Relaxed structures: Fm-3m MgO(100) on R3c Ag3AsS3(11-20)

6 cells of MgO(100) on 1 of Ag3AsS3(11-20), with [01-3] along [1-10-1]; the film is strained by +4.5% and −0.5% in the plane and −0.9% along its normal. The learned potential PET-MAD placed the film on the substrate, for up to three pairs of terminations. DFT then relaxed up to 6 Å on each side of the interface, with the rest of the substrate held and the rest of the film rigid, and the same atoms of each slab alone.

The interface (30 Ag, 10 As, 54 Mg, 54 O and 30 S atoms), relaxed in r2SCAN+rVV10:
178
Lattice="6.8511 0 0 -3.0532 7.9772 0 0 0 57.6" pbc="T T F"
S 1.017 4.064 6.5
S 5.815 0.233 6.98
Ag -1.056 2.794 7.074
Ag -0.698 5.55 7.268
Ag 0.678 7.84 8.219
As 2.194 4.741 8.32
S 3.59 2.913 8.419
As 0.295 0.805 8.685
S -1.448 6.929 9.043
Ag -1.381 3.795 9.81
S 1.023 4.209 10.254
S 5.685 0.377 10.401
Ag 3.119 1.812 10.581
Ag 0.36 6.391 11.18
Ag 3.535 6.383 11.584
Ag -0.125 1.601 12.196
S 4.467 4.244 12.251
S 2.37 0.349 12.378
Ag 2.184 3.764 12.971
S 2.108 6.998 13.909
As 3.847 0.886 14.036
As -1.105 4.875 14.036
S 0.209 3.009 14.162
Ag -2.768 7.753 15.101
S 4.269 4.338 15.694
S 2.568 0.255 15.821
Ag 1.774 5.59 15.876
Ag 1.636 2.394 16.488
Ag 5.061 2.394 16.941
S 5.993 0.255 17.608
Ag -1.651 5.59 17.553
S 0.843 4.338 17.735
Ag 0.657 7.753 18.328
S 3.634 3.009 19.266
As 0.422 0.886 19.393
As 2.321 4.875 19.393
S -1.318 6.998 19.52
Ag -1.242 3.764 20.458
S 5.795 0.349 21.051
Ag 3.301 1.601 21.233
S 1.041 4.244 21.178
Ag 0.109 6.383 21.845
Ag 3.535 6.383 22.298
Ag -0.125 1.601 22.91
S 4.467 4.244 22.965
S 2.37 0.349 23.092
Ag 2.184 3.764 23.685
S 2.108 6.998 24.623
As 3.847 0.886 24.75
As -1.105 4.875 24.75
S 0.209 3.009 24.877
Ag -2.768 7.753 25.815
S 4.269 4.338 26.408
S 2.568 0.255 26.535
Ag 1.774 5.59 26.59
Ag 1.587 2.382 27.195
Ag 4.939 2.493 27.895
Ag -1.639 5.668 28.203
S 6.082 0.345 28.344
S 0.9 4.336 28.472
Ag 0.709 7.714 28.858
S 3.548 2.863 30.171
As 2.364 4.849 30.175
S -1.245 7.04 30.201
As 0.338 0.821 30.295
Ag -1.17 3.962 30.656
S 0.908 4.446 31.833
S 2.828 7.786 31.791
Ag 0.38 7.048 32.056
Ag 4.492 1.905 32.181
O 4.889 1.849 34.444
O 0.566 7.162 34.415
Mg 2.696 7.789 34.445
O 0.87 0.507 34.539
Mg 0.121 2.509 34.511
Mg 4.126 3.854 34.547
O -0.698 4.48 34.518
Mg 1.373 5.106 34.45
O 3.387 5.8 34.521
Mg -1.475 6.464 34.523
Mg 2.817 1.177 34.562
O 2.135 3.134 34.556
Mg 0.843 0.495 36.59
O 2.896 1.149 36.599
Mg 4.908 1.825 36.585
O 0.074 2.488 36.589
Mg 2.114 3.162 36.598
O 4.146 3.813 36.605
Mg -0.675 4.487 36.58
O 1.345 5.16 36.575
Mg 3.368 5.817 36.581
O -1.435 6.483 36.589
Mg 0.595 7.138 36.57
O 2.603 7.816 36.56
O 0.845 0.496 38.661
Mg 2.881 1.157 38.663
O 4.909 1.823 38.666
Mg 0.081 2.492 38.663
O 2.111 3.156 38.663
Mg 4.146 3.821 38.663
O -0.677 4.486 38.664
Mg 1.347 5.153 38.66
O 3.377 5.819 38.659
Mg -1.44 6.479 38.658
O 0.59 7.143 38.662
Mg 2.613 7.81 38.658
Mg 0.848 0.497 40.737
O 2.877 1.161 40.737
Mg 4.906 1.826 40.737
O 0.084 2.491 40.737
Mg 2.114 3.156 40.737
O 4.143 3.82 40.737
Mg -0.679 4.485 40.737
O 1.35 5.15 40.737
Mg 3.38 5.815 40.737
O -1.442 6.479 40.737
Mg 0.587 7.144 40.737
O 2.616 7.809 40.737
O 0.848 0.497 42.81
Mg 2.877 1.161 42.81
O 4.906 1.826 42.81
Mg 0.084 2.491 42.81
O 2.114 3.156 42.81
Mg 4.143 3.82 42.81
O -0.679 4.485 42.81
Mg 1.35 5.15 42.81
O 3.38 5.815 42.81
Mg -1.442 6.479 42.81
O 0.587 7.144 42.81
Mg 2.616 7.809 42.81
Mg 0.848 0.497 44.883
O 2.877 1.161 44.883
Mg 4.906 1.826 44.883
O 0.084 2.491 44.883
Mg 2.114 3.156 44.883
O 4.143 3.82 44.883
Mg -0.679 4.485 44.883
O 1.35 5.15 44.883
Mg 3.38 5.815 44.883
O -1.442 6.479 44.883
Mg 0.587 7.144 44.883
O 2.616 7.809 44.883
O 0.846 0.496 46.944
O 4.905 1.826 46.944
O 2.112 3.155 46.944
O -0.68 4.485 46.944
O 3.378 5.814 46.944
O 0.586 7.144 46.944
Mg 2.875 1.162 46.959
Mg 0.083 2.491 46.959
Mg 4.141 3.821 46.959
Mg 1.348 5.15 46.959
Mg -1.444 6.48 46.959
Mg 2.614 7.81 46.959
Mg 0.848 0.498 49.032
O 2.875 1.162 49.014
Mg 4.906 1.828 49.032
O 0.083 2.491 49.014
Mg 2.114 3.157 49.032
O 4.141 3.821 49.014
Mg -0.679 4.487 49.032
O 1.349 5.15 49.014
Mg 3.38 5.816 49.032
O -1.444 6.48 49.014
Mg 0.587 7.146 49.032
O 2.615 7.809 49.014
O 0.848 0.498 51.118
Mg 2.877 1.163 51.097
O 4.906 1.827 51.118
Mg 0.085 2.492 51.097
O 2.114 3.157 51.118
Mg 4.143 3.822 51.097
O -0.679 4.486 51.118
Mg 1.351 5.151 51.097
O 3.38 5.816 51.118
Mg -1.442 6.481 51.097
O 0.587 7.145 51.118
Mg 2.617 7.81 51.097

The strained slab of Fm-3m MgO(100) alone (54 Mg and 54 O atoms), relaxed in r2SCAN+rVV10:
108
Lattice="6.8511 0 0 -3.0532 7.9772 0 0 0 30.24" pbc="T T F"
O 0.846 0.494 6.795
Mg 2.875 1.159 6.839
O 4.904 1.824 6.795
Mg 0.083 2.488 6.839
O 2.112 3.153 6.795
Mg 4.141 3.818 6.839
O -0.681 4.483 6.795
Mg 1.349 5.147 6.839
O 3.378 5.812 6.795
Mg -1.444 6.477 6.839
O 0.585 7.142 6.795
Mg 2.614 7.807 6.839
Mg 0.846 0.494 8.891
O 2.875 1.159 8.899
Mg 4.904 1.824 8.891
O 0.083 2.488 8.899
Mg 2.112 3.153 8.891
O 4.141 3.818 8.899
Mg -0.681 4.483 8.891
O 1.349 5.147 8.899
Mg 3.378 5.812 8.891
O -1.444 6.477 8.899
Mg 0.585 7.142 8.891
O 2.614 7.806 8.899
O 0.846 0.494 10.971
Mg 2.875 1.159 10.972
O 4.904 1.823 10.971
Mg 0.083 2.488 10.972
O 2.112 3.153 10.971
Mg 4.141 3.818 10.972
O -0.681 4.483 10.971
Mg 1.349 5.147 10.972
O 3.378 5.812 10.971
Mg -1.444 6.477 10.972
O 0.585 7.142 10.971
Mg 2.614 7.806 10.972
Mg 0.846 0.494 13.047
O 2.875 1.159 13.047
Mg 4.904 1.823 13.047
O 0.083 2.488 13.047
Mg 2.112 3.153 13.047
O 4.141 3.818 13.047
Mg -0.681 4.482 13.047
O 1.349 5.147 13.047
Mg 3.378 5.812 13.047
O -1.444 6.477 13.047
Mg 0.585 7.142 13.047
O 2.614 7.806 13.047
O 0.846 0.494 15.12
Mg 2.875 1.159 15.12
O 4.904 1.823 15.12
Mg 0.083 2.488 15.12
O 2.112 3.153 15.12
Mg 4.141 3.818 15.12
O -0.681 4.482 15.12
Mg 1.349 5.147 15.12
O 3.378 5.812 15.12
Mg -1.444 6.477 15.12
O 0.585 7.142 15.12
Mg 2.614 7.806 15.12
Mg 0.846 0.494 17.193
O 2.875 1.159 17.193
Mg 4.904 1.823 17.193
O 0.083 2.488 17.193
Mg 2.112 3.153 17.193
O 4.141 3.818 17.193
Mg -0.681 4.482 17.193
O 1.349 5.147 17.193
Mg 3.378 5.812 17.193
O -1.444 6.477 17.193
Mg 0.585 7.142 17.193
O 2.614 7.806 17.193
O 0.844 0.494 19.253
Mg 2.873 1.159 19.269
O 4.903 1.823 19.253
Mg 0.081 2.489 19.269
O 2.11 3.153 19.253
Mg 4.139 3.818 19.269
O -0.682 4.482 19.253
Mg 1.347 5.148 19.269
O 3.376 5.812 19.253
Mg -1.446 6.477 19.269
O 0.584 7.141 19.253
Mg 2.613 7.807 19.269
Mg 0.846 0.496 21.342
O 2.873 1.159 21.324
Mg 4.904 1.825 21.342
O 0.081 2.489 21.324
Mg 2.112 3.155 21.342
O 4.139 3.818 21.324
Mg -0.681 4.484 21.342
O 1.347 5.148 21.324
Mg 3.378 5.814 21.342
O -1.446 6.477 21.324
Mg 0.585 7.143 21.342
O 2.613 7.807 21.324
O 0.846 0.495 23.428
Mg 2.876 1.16 23.406
O 4.904 1.825 23.428
Mg 0.083 2.49 23.406
O 2.112 3.154 23.428
Mg 4.141 3.819 23.406
O -0.681 4.484 23.428
Mg 1.349 5.149 23.406
O 3.378 5.813 23.428
Mg -1.444 6.478 23.406
O 0.585 7.143 23.428
Mg 2.615 7.808 23.406
